Relaxed point defects in Cu8Si (I4/mmm)

Each is one defect in a periodic cell, named by the atoms that it adds and removes. Nearby atoms may have rearranged, and its site needn't be the most stable one. Unless it was free, the lattice is the bulk crystal's, which may come from another functional.

One interstitial H atom (Cu40HSi5), relaxed in r2SCAN with the lattice free:
46
Lattice="0 -7.5412 0 -3.7722 3.7706 9.1614 -15.0887 15.0823 18.3229" pbc="T T T"
Cu -1.273 -3.772 1.819
Cu -1.252 -1.248 1.832
Cu -1.252 1.245 1.832
Cu -2.535 -2.526 3.652
Cu -2.515 -0.002 3.65
Cu -2.535 2.523 3.652
Cu -3.777 -1.266 5.483
Cu -3.777 1.263 5.483
Si -3.806 3.769 5.465
Cu -5.036 -0.002 7.319
Cu -5.025 2.529 7.319
Cu -5.025 5.009 7.319
Cu -3.777 -1.266 9.156
Cu -6.299 -1.243 9.154
Cu -6.299 1.24 9.154
Cu -3.777 1.263 9.156
Cu -6.28 3.769 9.167
Si -3.806 3.769 9.174
Cu -7.55 2.501 10.986
Cu -7.55 5.037 10.986
Si -7.543 7.54 10.986
Cu -8.817 3.769 12.82
Cu -8.796 6.293 12.807
Cu -8.796 8.786 12.807
Cu -10.072 2.528 14.646
Cu -10.072 5.01 14.646
Cu -10.052 7.54 14.633
Cu -11.294 6.237 16.481
H -12.556 7.54 16.481
Cu -11.294 8.842 16.481
Si -11.321 11.31 16.481
Cu -12.598 7.54 18.346
Cu -12.564 10.073 18.326
Cu -12.564 12.547 18.326
Cu -13.852 8.786 20.148
Cu -13.831 11.31 20.15
Cu -13.852 13.835 20.148
Cu -15.095 10.042 21.975
Cu -15.095 12.578 21.975
Si -15.088 15.081 21.975
Cu -16.371 11.31 23.777
Cu -16.336 13.844 23.797
Cu -16.336 16.318 23.797
Cu -17.657 12.58 25.642
Cu -17.591 15.081 25.642
Cu -17.658 17.582 25.642

One interstitial N atom (Cu64NSi8), relaxed in r2SCAN with the lattice free:
73
Lattice="-0.0179 -7.5952 7.2705 7.5952 0.0179 7.2705 0.0179 7.5952 7.2705" pbc="T T T"
Si 0.016 -0.002 0.02
N 0.925 -0.911 3.64
Cu 2.673 0.026 3.64
Cu 0.034 2.61 3.64
Cu 1.287 -3.829 5.477
Cu 1.306 -1.292 5.546
Cu 3.843 -1.274 5.477
Cu 1.266 1.29 5.475
Cu 3.82 1.297 5.461
Cu 1.295 3.824 5.461
Cu -0.011 -5.046 7.274
Cu 2.544 -5.048 7.287
Cu 0.002 -2.522 7.28
Cu 2.562 -2.549 7.286
Cu 5.062 -2.53 7.287
Si 0.016 -0.002 7.26
Cu 2.535 0.012 7.28
Cu 5.06 0.024 7.274
Cu 0.007 2.549 7.277
Cu 2.562 2.547 7.264
Cu 0.02 5.073 7.271
Cu 6.335 1.292 9.03
Cu 1.323 6.303 9.005
Cu 1.248 -6.305 9.076
Cu 1.278 -3.772 9.09
Si 3.797 -3.784 9.09
Cu 3.785 -1.264 9.09
Cu 1.258 -1.244 9.097
Cu 6.319 -1.234 9.076
Cu 1.252 1.247 9.072
Cu 3.789 1.3 9.095
Cu 1.305 3.766 9.074
Si 3.811 3.816 9.099
Cu 2.546 -5.034 10.911
Cu 5.049 -5.036 10.911
Cu 7.583 -2.642 10.911
Cu 0 -2.481 10.911
Cu 2.55 -2.536 10.911
Cu 5.048 -2.532 10.911
Cu 2.495 0.014 10.911
Cu 4.999 -0.002 10.911
Si 7.302 0.325 10.911
Cu 2.539 2.54 10.911
Cu 5.055 2.572 10.911
Cu 2.609 5.017 10.911
Cu 5.086 5.088 10.911
Si 3.797 -3.784 12.731
Cu 6.312 -3.788 12.731
Cu 3.785 -1.264 12.732
Cu 1.258 -1.244 12.724
Cu 6.319 -1.234 12.745
Cu 1.252 1.247 12.749
Cu 3.789 1.3 12.726
Si 3.811 3.816 12.723
Cu 6.327 3.837 12.726
Cu 6.379 6.375 12.749
Cu 6.335 -6.321 12.767
Cu 6.335 1.292 12.791
Cu 5.031 -5.018 14.549
Cu 2.562 -2.549 14.535
Cu 5.062 -2.53 14.535
Cu 2.535 0.012 14.542
Cu 5.06 0.024 14.547
Cu 5.049 2.577 14.543
Cu 3.843 -1.274 16.345
Cu 6.361 -1.22 16.342
Cu 6.353 1.274 16.325
Cu 6.309 -3.758 16.366
Cu 3.82 1.297 16.36
Cu 6.33 3.807 16.36
Cu 5.132 0.031 18.181
Si 7.586 0.041 18.181
Cu 7.596 2.495 18.181

One interstitial O atom (Cu64OSi8), relaxed in r2SCAN with the lattice free:
73
Lattice="-0.0105 -7.6111 7.2599 7.6111 0.0105 7.2599 0.0105 7.6111 7.2599" pbc="T T T"
Cu 0.011 -2.536 3.634
Cu 2.544 -0.002 3.634
Cu 0.019 2.557 3.596
Si 0.02 -0.011 3.652
Cu 1.334 -1.326 5.334
Cu 1.323 -3.845 5.433
Cu 3.854 -1.314 5.433
Cu 1.261 1.299 5.412
Cu 3.819 1.277 5.441
Cu 1.31 3.835 5.417
Cu 0.005 -5.145 7.248
Cu 0.012 -2.702 7.248
Cu 2.673 -2.665 7.248
O 0.774 -0.766 7.248
Cu 2.711 -0.004 7.248
Cu 5.154 0.003 7.248
Cu 2.563 2.542 7.248
Cu 0.048 2.651 7.248
Cu 0.041 5.133 7.248
Cu 1.245 -6.377 9.091
Cu 1.323 -3.845 9.064
Si 3.842 -3.834 9.073
Cu 3.854 -1.314 9.064
Cu 6.385 -1.237 9.091
Cu 1.261 1.299 9.085
Cu 3.819 1.277 9.056
Cu 6.369 1.261 9.098
Cu 1.31 3.835 9.079
Si 3.833 3.797 9.054
Cu 1.274 6.356 9.082
Cu 1.334 -1.326 9.163
Si 0.02 -0.011 10.845
Cu 2.564 -5.074 10.889
Cu 5.054 -5.046 10.901
Cu 2.585 -2.577 10.88
Cu 5.082 -2.556 10.889
Cu 0.011 -2.536 10.863
Cu 2.544 -0.002 10.863
Cu 5.062 0 10.856
Cu 2.574 2.538 10.867
Cu 0.019 2.557 10.901
Cu 5.065 2.565 10.856
Cu 2.596 5.034 10.876
Cu 5.092 5.056 10.867
Cu 6.334 1.296 12.587
Cu 6.358 -6.35 12.658
Si 3.822 -3.814 12.703
Cu 6.343 -3.8 12.701
Cu 1.263 -1.255 12.675
Cu 3.784 -1.291 12.677
Cu 6.32 -1.243 12.672
Cu 1.256 1.234 12.666
Cu 3.794 1.272 12.68
Si 3.852 3.778 12.683
Cu 6.358 3.836 12.68
Cu 6.396 6.374 12.666
Si 7.597 -7.589 14.508
Cu 5.071 -5.063 14.508
Cu 2.57 -2.562 14.508
Cu 5.078 -2.544 14.508
Cu 2.487 -0.022 14.508
Cu 4.969 -0.029 14.508
Si 7.21 0.42 14.508
Cu 2.563 2.486 14.508
Cu 5.079 2.551 14.508
Cu 5.144 5.067 14.508
Cu 6.343 -3.8 16.316
Cu 3.784 -1.291 16.339
Cu 6.32 -1.243 16.345
Cu 3.794 1.272 16.336
Cu 6.358 3.836 16.336
Cu 6.334 1.296 16.429
Cu 5.062 0 18.161

One interstitial He atom (Cu64HeSi8), relaxed in r2SCAN with the lattice free:
73
Lattice="0 -7.6206 7.2394 7.6207 -0.0001 7.2394 -7.6207 -0.0001 7.2394" pbc="T T T"
Cu 0.003 -2.534 3.578
Cu 1.216 -1.281 5.327
Cu -1.258 -3.793 5.43
Cu 1.262 -3.795 5.43
Cu -3.808 -1.26 5.401
Cu -1.257 -1.231 5.409
Cu 3.813 -1.243 5.426
Cu 0.001 -5.083 7.227
Cu -2.549 -2.53 7.209
Cu 0.003 -2.505 7.227
Cu 2.549 -2.525 7.21
Cu -1.266 -6.341 9.037
Cu 1.266 -6.346 9.039
Si 3.813 -3.904 9.008
Cu -1.286 -3.795 9.021
Cu 1.292 -3.793 9.02
Si -3.808 -3.685 9.008
Cu -6.355 -1.242 9.04
Cu -3.808 -1.24 9.034
Cu -1.261 -1.242 9.04
Cu 1.271 -1.247 9.037
Cu 6.354 -1.247 9.037
Cu 3.813 -1.569 9.196
Cu -2.548 -7.605 10.822
Si -0.024 -7.604 10.814
Cu 2.537 -7.604 10.847
Cu 0.004 -5.054 10.818
Cu 2.566 -5.054 10.839
Cu 5.06 -5.054 10.839
Cu -5.055 -2.534 10.839
Cu -2.561 -2.534 10.839
Cu 0.002 -2.534 10.818
Cu -5.105 -5.008 10.92
Cu -2.511 -5.008 10.92
Cu 2.515 -2.58 10.92
Cu 5.11 -2.58 10.92
Cu -6.359 -6.358 12.648
Cu -1.257 -6.358 12.648
Cu -3.808 -6.329 12.64
Cu 1.216 -6.307 12.567
Cu 6.41 -6.307 12.567
Cu -1.211 -1.281 12.567
Cu 1.262 -1.231 12.648
Cu 3.813 -6.344 12.666
Si -3.808 -3.768 12.673
Cu -1.257 -3.795 12.669
Cu 1.263 -3.793 12.669
Si 3.813 -3.821 12.674
Cu 2.226 -7.604 14.29
Cu 5.4 -7.604 14.29
Cu -5.067 -5.058 14.448
Cu -2.549 -5.058 14.448
Cu -2.545 -2.525 14.45
Cu 2.554 -2.53 14.448
Si -7.508 -7.604 14.479
Cu -5.064 -7.604 14.454
Cu -2.552 -7.604 14.454
Si -0.108 -7.604 14.479
Cu 0.003 -5.083 14.467
Cu 2.549 -5.062 14.45
Cu 5.076 -5.062 14.45
Cu 0.002 -2.505 14.467
He 3.813 -7.603 15.363
Cu -3.808 -6.349 16.273
Cu -1.261 -6.346 16.279
Cu 1.271 -6.341 16.276
Cu -1.287 -3.793 16.26
Cu 1.291 -3.795 16.26
Cu 3.813 -6.019 16.436
Cu -2.532 -7.604 18.087
Si 0.029 -7.604 18.053
Cu 2.553 -7.605 18.061
Cu 0.001 -5.054 18.057

One interstitial B atom (BCu64Si8), relaxed in r2SCAN with the lattice free:
73
Lattice="-0.0278 -7.6343 7.2039 7.6343 0.0278 7.2039 0.0278 7.6343 7.2039" pbc="T T T"
B 1.078 -1.064 3.607
Cu 2.728 0.064 3.607
Cu 0.017 2.641 3.607
Cu 1.273 -3.84 5.433
Cu 3.854 -1.259 5.433
Cu 1.267 1.24 5.375
Cu 3.851 1.318 5.427
Cu 1.293 3.828 5.399
Cu 1.32 -1.306 5.572
Si -0.018 -7.63 7.21
Cu -0.011 -5.087 7.224
Cu 2.526 -5.07 7.23
Cu 5.084 -2.512 7.23
Si 0.009 0.004 7.207
Cu 2.567 0.03 7.23
Cu 5.101 0.025 7.224
Cu 0.017 2.547 7.193
Cu 2.554 2.564 7.187
Cu 5.059 2.617 7.219
Cu 2.592 -2.579 7.259
Cu 1.348 6.328 8.846
Cu 6.349 1.326 8.935
Cu 1.239 -6.394 9.043
Cu 1.265 -3.806 9.019
Si 3.813 -3.799 9.024
Cu 1.265 -1.251 8.994
Cu 3.82 -1.251 9.019
Cu 6.408 -1.226 9.043
Cu 1.26 1.265 8.997
Cu 3.804 1.327 9.009
Cu 1.3 3.794 8.985
Si 3.825 3.851 9.023
Cu 5.072 -5.058 10.811
Cu 2.555 -5.048 10.811
Cu 7.584 -2.686 10.811
Cu 2.551 -2.537 10.811
Cu 5.062 -2.541 10.811
Si 0.023 -0.009 10.811
Cu 2.507 0.025 10.811
Cu 5.007 0.025 10.811
Si 7.324 0.352 10.811
Cu 2.563 2.586 10.811
Cu 5.091 2.585 10.811
Cu 2.562 5.114 10.811
Cu 5.09 5.113 10.811
Si 3.813 -3.799 12.597
Cu 6.33 -3.809 12.631
Cu 1.265 -1.251 12.627
Cu 3.82 -1.251 12.603
Cu 6.408 -1.226 12.579
Cu 1.26 1.265 12.625
Cu 3.804 1.327 12.612
Si 3.825 3.851 12.599
Cu 6.349 3.872 12.612
Cu 6.411 6.416 12.625
Cu 6.356 -6.343 12.658
Cu 6.349 1.326 12.687
Cu 2.592 -2.579 14.363
Cu 5.084 -2.512 14.391
Cu 7.618 -2.525 14.434
Cu 2.567 0.03 14.392
Cu 5.101 0.025 14.397
Cu 5.059 2.617 14.403
Cu 7.646 5.109 14.392
Cu 6.321 -3.762 16.213
Cu 3.854 -1.259 16.189
Cu 6.383 -1.219 16.201
Cu 3.851 1.318 16.194
Cu 6.384 1.292 16.167
Cu 6.358 3.825 16.194
Cu 7.623 -2.466 18.015
Cu 5.191 0.041 18.015
Cu 7.635 2.485 18.015

One interstitial F atom (Cu64FSi8), relaxed in r2SCAN with the lattice free:
73
Lattice="-0.0538 -7.6271 7.2656 7.6271 0.0537 7.2656 0.0538 7.627 7.2656" pbc="T T T"
Si 0.031 -0.017 0.049
Cu -0.015 -2.769 3.638
F 0.605 -0.592 3.638
Cu 2.783 0.029 3.638
Cu 0.099 2.732 3.638
Cu 1.306 -3.838 5.449
Cu 3.852 -1.292 5.449
Cu 3.834 1.311 5.446
Cu 1.267 1.32 5.468
Cu 1.338 3.871 5.477
Cu 1.356 -1.342 5.602
Cu -0.014 -5.045 7.236
Cu -0.014 -2.541 7.249
Si 0.031 -0.017 7.227
Cu 2.555 0.027 7.249
Cu 5.059 0.028 7.236
Cu 2.599 -2.586 7.286
Cu 0.04 2.582 7.305
Cu 2.584 2.562 7.26
Cu 0.04 5.086 7.292
Cu 6.341 1.353 8.895
Cu 1.41 6.285 8.94
Cu 1.252 -1.238 9.046
Cu 1.213 -6.307 9.074
Cu 1.285 -3.756 9.064
Si 3.81 -3.796 9.115
Cu 3.77 -1.271 9.064
Cu 6.321 -1.2 9.074
Cu 1.269 1.256 9.055
Cu 3.805 1.303 9.067
Cu 1.36 3.789 9.093
Si 3.884 3.81 9.095
Cu 2.532 -5.064 10.903
Cu 5.061 -5.047 10.903
Cu 0.014 -2.451 10.903
Cu 2.555 -2.542 10.903
Cu 5.077 -2.519 10.903
Si 0.012 0.002 10.903
Cu 2.464 0 10.903
Cu 4.909 -0.032 10.903
Si 7.035 0.659 10.903
Cu 0.037 2.435 10.903
Cu 2.604 2.527 10.903
Cu 5.136 2.558 10.903
Cu 2.664 5.031 10.903
Cu 5.167 5.091 10.903
Si 3.81 -3.796 12.692
Cu 6.329 -3.767 12.711
Cu 3.77 -1.271 12.743
Cu 6.321 -1.2 12.733
Cu 3.805 1.303 12.739
Si 3.884 3.81 12.711
Cu 6.392 3.89 12.739
Cu 6.338 -6.324 12.768
Cu 1.252 -1.238 12.761
Cu 1.269 1.256 12.752
Cu 6.439 6.425 12.752
Cu 6.341 1.353 12.912
Cu 5.014 -5.001 14.496
Cu 2.599 -2.586 14.52
Cu 5.079 -2.517 14.526
Cu 2.584 2.562 14.547
Cu 5.133 5.11 14.547
Cu 2.555 0.027 14.558
Cu 5.059 0.028 14.571
Cu 5.068 2.626 14.576
Cu 6.338 -3.737 16.333
Cu 6.385 -1.202 16.321
Cu 6.392 1.303 16.305
Cu 3.852 -1.292 16.358
Cu 3.834 1.311 16.361
Cu 6.383 3.86 16.361
Cu 5.206 0.031 18.169

One interstitial Cl atom (ClCu64Si8), relaxed in r2SCAN with the lattice free:
73
Lattice="0.0046 -7.6753 7.2989 7.6554 -0.0046 7.2989 -7.6554 0.0046 7.2989" pbc="T T T"
Cu 2.333 -0.09 3.437
Cu -0.057 -2.613 3.64
Si -0.106 -0.075 3.65
Cu -2.575 -0.013 3.623
Cu -1.346 -3.913 5.47
Cu 1.271 -3.893 5.47
Cu 3.862 -1.778 5.47
Cu 1.131 -1.409 5.47
Cu -1.339 -1.326 5.47
Cu -3.851 -1.194 5.47
Cu 0.028 -5.151 7.304
Cu -2.603 -2.577 7.314
Cu -0.057 -2.613 7.299
Cu 2.494 -2.641 7.345
Cu -5.126 -2.528 7.343
Si -0.106 -0.075 7.289
Cu -5.124 -0.005 7.324
Cu -2.575 -0.013 7.316
Cu 5.103 -2.606 7.35
Cu 2.333 -0.09 7.503
Cu -2.448 -5.064 7.59
Cu 1.245 -6.398 9.093
Cu 1.28 -3.875 9.134
Si 3.825 -3.832 9.086
Cu -6.489 -1.324 9.069
Cu -3.848 -1.297 9.145
Cu -1.295 -1.298 9.11
Cu 3.807 -1.302 9.093
Cu 6.361 -1.303 9.128
Cu -1.218 -6.452 9.184
Si -3.83 -3.827 9.153
Cu -1.201 -3.822 9.196
Cu 1.166 -1.328 9.169
Cu 5.207 -5.068 10.648
Cu -5.075 -5.131 10.926
Cu -2.557 -5.127 10.916
Cu 2.609 -5.042 10.92
Cu -5.162 -2.636 10.893
Cu -2.552 -2.602 10.888
Cu 5.052 -2.582 10.924
Cu 2.53 -2.532 10.895
Si 0.032 -0.038 10.948
Cu 2.531 -0.01 10.914
Cu 0.015 -5.152 10.961
Cu -0.009 -2.57 10.984
Cl 3.235 -7.334 12.769
Cu 6.607 -6.499 12.769
Cu -6.293 -6.428 12.769
Cu -3.818 -6.42 12.769
Cu -1.339 -6.446 12.769
Cu 1.061 -6.442 12.769
Cu 4.45 -5.561 12.769
Si -3.844 -4.035 12.769
Cu -1.327 -3.863 12.769
Cu 1.245 -3.874 12.769
Si 3.636 -3.508 12.769
Cu -1.275 -1.312 12.769
Cu 1.263 -1.284 12.769
Cu 5.217 -7.67 14.647
Cu 0.015 -5.152 14.577
Cu -5.075 -5.131 14.611
Cu -2.557 -5.127 14.621
Cu 2.609 -5.042 14.617
Cu -0.009 -2.57 14.553
Si 0.032 -0.038 14.589
Cu -1.201 -3.822 16.341
Cu -1.218 -6.452 16.353
Cu -3.846 -6.43 16.424
Cu 1.245 -6.398 16.445
Cu 3.809 -6.435 16.412
Cu 1.28 -3.875 16.403
Cu -2.438 -7.665 18.189
Cu 0.028 -5.151 18.233

One interstitial Zn atom (Cu64Si8Zn), relaxed in r2SCAN with the lattice free:
73
Lattice="-0.0791 -7.6604 7.2633 7.6535 0.079 7.2633 -7.6534 -0.0791 7.2633" pbc="T T T"
Cu -0.069 -2.402 3.625
Cu -2.462 -0.042 3.625
Si -0.067 -0.008 3.625
Cu 2.333 -0.002 3.625
Cu -1.405 -3.803 5.471
Cu 1.2 -3.818 5.452
Cu -3.825 -1.379 5.468
Cu -1.3 -1.271 5.484
Cu 1.212 -1.285 5.517
Cu 3.741 -1.281 5.457
Cu 2.597 -2.675 7.216
Si 7.598 0.065 7.225
Cu -0.087 -5.099 7.256
Cu -2.577 -2.556 7.327
Cu -0.083 -2.596 7.256
Cu -5.13 -0.066 7.26
Cu -2.626 -0.067 7.261
Si -0.055 -0.014 7.289
Cu 2.524 0.013 7.254
Cu 5.027 0.012 7.253
Cu 1.323 -1.389 8.819
Cu -1.396 -6.418 8.993
Cu 1.117 -6.431 9.031
Cu 1.231 -3.903 9.045
Cu -6.441 -1.364 8.997
Cu 3.828 -1.3 9.046
Cu 6.353 -1.192 9.03
Si -3.919 -3.895 9.142
Cu -1.379 -3.889 9.063
Si 3.743 -3.811 9.122
Cu -3.913 -1.36 9.057
Cu -1.224 -1.222 9.197
Cu -0.112 -5.276 10.889
Cu -5.204 -5.176 10.889
Cu -2.659 -5.164 10.889
Cu 2.453 -5.089 10.889
Cu 5.031 -5.085 10.889
Cu -0.111 -2.876 10.889
Cu -5.182 -2.637 10.889
Cu -2.636 -2.626 10.889
Cu 2.46 -2.53 10.889
Cu 5.021 -2.526 10.889
Si 0.715 -0.8 10.889
Zn -2.913 -0.081 10.889
Cu -6.593 -6.569 12.58
Si -3.919 -3.895 12.635
Cu -1.224 -1.222 12.58
Cu -3.923 -6.437 12.715
Cu 1.117 -6.431 12.746
Cu 3.644 -6.312 12.741
Cu -1.379 -3.889 12.714
Cu 1.231 -3.903 12.732
Si 3.743 -3.811 12.655
Cu -1.396 -6.418 12.785
Cu 6.148 -6.219 12.985
Cu 1.323 -1.389 12.958
Cu -5.256 -5.231 14.445
Cu -0.087 -5.099 14.521
Cu -2.785 -5.027 14.467
Cu -2.577 -2.556 14.45
Cu -0.083 -2.596 14.521
Cu 2.397 -5.152 14.596
Cu 4.868 -4.948 14.574
Cu 2.597 -2.675 14.562
Cu -1.505 -6.298 16.056
Cu -4.009 -6.391 16.299
Cu 3.73 -6.358 16.326
Cu -1.405 -3.803 16.306
Cu 1.2 -3.818 16.325
Cu 1.061 -6.49 16.46
Cu 2.707 -7.616 18.152
Cu -0.838 -6.919 18.152
Cu -0.061 -4.783 18.152

One interstitial Be atom (BeCu64Si8), relaxed in r2SCAN with the lattice free:
73
Lattice="-0.0366 -7.6407 7.2222 7.6407 0.0366 7.2222 0.0367 7.6406 7.2221" pbc="T T T"
Cu 0.01 -2.565 3.642
Cu 2.563 -0.012 3.642
Si 0.016 -0.018 3.697
Cu 1.401 -3.833 5.442
Cu 3.831 -1.402 5.442
Cu 1.278 -1.28 5.442
Cu 3.849 1.032 5.442
Cu 1.293 1.259 5.442
Cu 1.042 3.799 5.442
Cu 2.722 2.655 7.079
Cu 0.01 -2.565 7.243
Si 0.016 -0.018 7.188
Cu 2.563 -0.012 7.243
Cu 0.057 -5.156 7.276
Cu 2.577 -5.055 7.29
Cu 5.054 -2.578 7.29
Cu 2.545 -2.546 7.312
Cu 5.155 -0.058 7.276
Cu 5.229 2.447 7.423
Cu 2.48 5.196 7.458
Cu 1.175 -1.176 9.007
Cu 1.341 1.312 8.968
Cu 3.84 1.267 9.035
Cu 1.291 3.804 9.046
Si 3.86 3.816 9.018
Cu 1.305 -6.329 9.139
Cu 1.255 -3.837 9.061
Si 3.823 -3.824 9.089
Cu 3.836 -1.256 9.061
Cu 6.328 -1.306 9.139
Cu 6.497 1.179 9.095
Cu 1.211 6.465 9.1
Cu 2.443 -2.444 10.649
Cu 5.192 -5.193 10.684
Cu 2.52 0.068 10.823
Cu 0.093 2.485 10.831
Cu 2.614 2.586 10.818
Cu 5.123 2.553 10.792
Cu 2.582 5.094 10.795
Cu 5.09 5.062 10.818
Si 0.019 -0.02 10.896
Cu 5.112 0.024 10.853
Cu 7.652 2.564 10.853
Cu 2.685 -4.986 11.029
Cu 4.985 -2.686 11.029
Cu 6.331 -6.332 12.665
Be 4.658 -4.659 12.665
Cu 6.607 -3.814 12.665
Si 3.154 -3.155 12.665
Cu 1.31 -1.311 12.665
Cu 6.38 -1.257 12.665
Cu 3.84 -1.007 12.665
Cu 1.287 1.243 12.665
Cu 6.393 1.283 12.665
Cu 3.844 1.408 12.665
Si 3.858 3.818 12.665
Cu 6.268 3.832 12.665
Cu 6.433 6.389 12.665
Cu 4.985 -2.686 14.301
Si 0.019 -0.02 14.434
Cu 5.112 0.024 14.476
Cu 2.521 0.068 14.506
Cu 5.123 2.553 14.537
Cu 7.652 2.564 14.476
Cu 7.608 5.155 14.506
Cu 6.328 -1.306 16.19
Cu 6.497 1.179 16.235
Cu 6.373 -3.805 16.257
Cu 3.836 -1.256 16.268
Cu 3.84 1.267 16.295
Cu 6.409 3.836 16.295
Cu 7.572 -2.485 18.045
Cu 5.155 -0.058 18.054

One interstitial Ni atom (Cu64NiSi8), relaxed in r2SCAN with the lattice free:
73
Lattice="-0.0546 -7.6282 7.2906 7.6282 0.0546 7.2906 0.0546 7.6282 7.2906" pbc="T T T"
Cu 2.548 0.039 3.643
Cu 1.25 -1.252 5.397
Cu 1.227 1.253 5.423
Cu 3.748 1.355 5.441
Cu 1.317 3.769 5.438
Cu 1.239 -3.779 5.456
Cu 3.777 -1.241 5.456
Cu 2.484 -5.041 7.285
Cu -0.028 -4.775 7.285
Cu 2.513 -2.515 7.285
Cu 5.039 -2.486 7.285
Cu 2.382 0.027 7.285
Cu 4.772 0.026 7.285
Cu 2.554 2.59 7.285
Cu 1.119 -6.431 8.987
Cu 6.429 -1.121 8.987
Cu 1.239 -3.779 9.114
Si 3.766 -3.768 9.051
Cu 3.777 -1.241 9.114
Cu 1.227 1.253 9.147
Cu 3.748 1.355 9.13
Cu 1.317 3.769 9.132
Si 3.82 3.861 9.066
Cu 1.25 -1.252 9.173
Cu 1.41 6.27 9.349
Cu 6.24 1.441 9.351
Cu 2.446 -5.097 10.867
Cu 4.918 -4.92 10.889
Cu 2.621 -2.623 10.887
Cu 7.587 -2.496 10.934
Cu 5.095 -2.448 10.867
Cu 2.548 0.039 10.927
Cu 5.051 0.041 10.928
Si 7.611 0.07 10.891
Cu 7.639 2.63 10.928
Cu 2.5 2.531 10.994
Cu 4.972 2.708 10.972
Cu 2.676 5.005 10.974
Cu 5.15 5.181 10.994
Cu 6.185 -6.187 12.51
Cu 1.356 -1.358 12.512
Cu 6.272 -3.696 12.731
Cu 3.857 -1.264 12.729
Cu 6.373 -1.174 12.714
Cu 3.827 1.334 12.743
Cu 6.351 1.33 12.679
Cu 6.347 3.854 12.743
Si 3.766 -3.768 12.794
Si 3.821 3.86 12.81
Cu 1.173 1.197 12.874
Cu 6.484 6.508 12.874
Ni 6.863 -6.865 14.576
Cu 5.061 -5.063 14.576
Cu 2.485 -2.487 14.576
Cu 5.036 -2.501 14.576
Cu 7.599 -2.329 14.576
Si 0.739 -0.741 14.576
Cu 2.82 0.075 14.576
Cu 5.219 0.063 14.576
Si 7.616 0.065 14.576
Cu 7.618 2.462 14.576
Cu 5.078 2.603 14.576
Cu 7.606 4.861 14.576
Cu 6.272 -3.696 16.42
Cu 3.857 -1.264 16.423
Cu 6.373 -1.174 16.438
Cu 3.827 1.334 16.409
Cu 6.347 3.854 16.409
Cu 6.351 1.33 16.472
Cu 7.587 -2.496 18.217
Cu 5.051 0.041 18.224
Cu 7.639 2.63 18.224
Si 7.611 0.07 18.261
